Relaxed structures: Fm-3m CaF2(111) on R-3m CdCl2(0001)

1 cell of CaF2(111) on 1 of CdCl2(0001), with [1-10] along [1-210]; the film is strained by +0.1% and +0.1% in the plane and −0.1% along its normal. The learned potential PET-MAD placed the film on the substrate, for up to three pairs of terminations. DFT then relaxed up to 6 Å on each side of the interface, with the rest of the substrate held and the rest of the film rigid, and the same atoms of each slab alone.

The interface (6 Ca, 4 Cd, 8 Cl and 12 F atoms), relaxed in r2SCAN+rVV10:
30
Lattice="3.8401 0 0 -1.9201 3.3256 0 0 0 53.76" pbc="T T F"
Cl 1.917 1.107 6.916
Cd 1.918 3.325 8.359
Cl -0.002 2.217 9.795
Cl 0 0 12.757
Cd 0 2.217 14.196
Cl 1.92 1.109 15.636
Cl 0 2.217 18.549
Cd 1.92 1.109 19.988
Cl 0 0 21.427
Cl 1.937 1.079 24.368
Cd -1.903 3.295 25.803
Cl 0.017 2.186 27.215
F 1.939 3.283 29.603
Ca 0.019 2.173 30.397
F 1.94 1.065 31.179
F 0.02 2.172 32.726
Ca 1.94 1.063 33.511
F 1.94 3.28 34.289
F 1.94 1.063 35.852
Ca 1.94 3.28 36.635
F 0.019 2.171 37.417
F 1.94 3.28 38.983
Ca 0.019 2.171 39.766
F 1.94 1.063 40.549
F 0.02 2.17 42.12
Ca 1.936 1.062 42.907
F 1.94 3.279 43.69
F 1.944 1.063 45.233
Ca 1.942 3.278 46.022
F 0.024 2.174 46.829

The strained slab of Fm-3m CaF2(111) alone (6 Ca and 12 F atoms), relaxed in r2SCAN+rVV10:
18
Lattice="3.8401 0 0 -1.9201 3.3256 0 0 0 30.72" pbc="T T F"
F 1.945 3.276 6.753
Ca 0.024 2.167 7.547
F 1.944 1.059 8.334
F 0.023 2.167 9.877
Ca 1.943 1.059 10.663
F 1.943 3.276 11.445
F 1.942 1.059 13.009
Ca 1.942 3.276 13.792
F 0.021 2.167 14.575
F 1.942 3.276 16.141
Ca 0.021 2.167 16.924
F 1.942 1.059 17.707
F 0.022 2.166 19.278
Ca 1.938 1.058 20.065
F 1.942 3.275 20.848
F 1.946 1.059 22.39
Ca 1.944 3.274 23.18
F 0.026 2.17 23.987
